Relaxed structures: GaAs/AlAs on AlAs(110)

Each layer is strained to the substrate's lattice, and an alloy is one quasirandom cell.

A superlattice of the two layers (Al8As16Ga8), relaxed in r2SCAN:
32
Lattice="4.0058 0 0 0 5.665 0 0 0 31.9804" pbc="T T T"
Ga 0 0 0.992
As 2.003 4.249 0.988
As 0 1.419 2.987
Ga 2.003 2.833 2.986
As 2.003 4.25 4.983
Ga 0 5.664 4.981
As 0 1.417 6.978
Ga 2.003 2.831 6.978
As 2.003 4.249 8.975
Ga 0 5.664 8.974
As 0 1.417 10.971
Ga 2.003 2.832 10.972
Ga 0 0.001 12.969
As 2.003 4.252 12.969
As 0 1.416 14.969
Ga 2.003 2.833 14.965
As 2.003 4.25 16.969
Al 0 5.663 16.966
As 0 1.415 18.968
Al 2.003 2.831 18.967
As 2.003 4.249 20.968
Al 0 5.664 20.969
As 0 1.417 22.97
Al 2.003 2.832 22.97
Al 0 0 24.971
As 2.003 4.249 24.971
As 0 1.416 26.973
Al 2.003 2.832 26.972
As 2.003 4.248 28.973
Al 0 5.663 28.973
As 0 1.418 30.971
Al 2.003 2.83 30.973
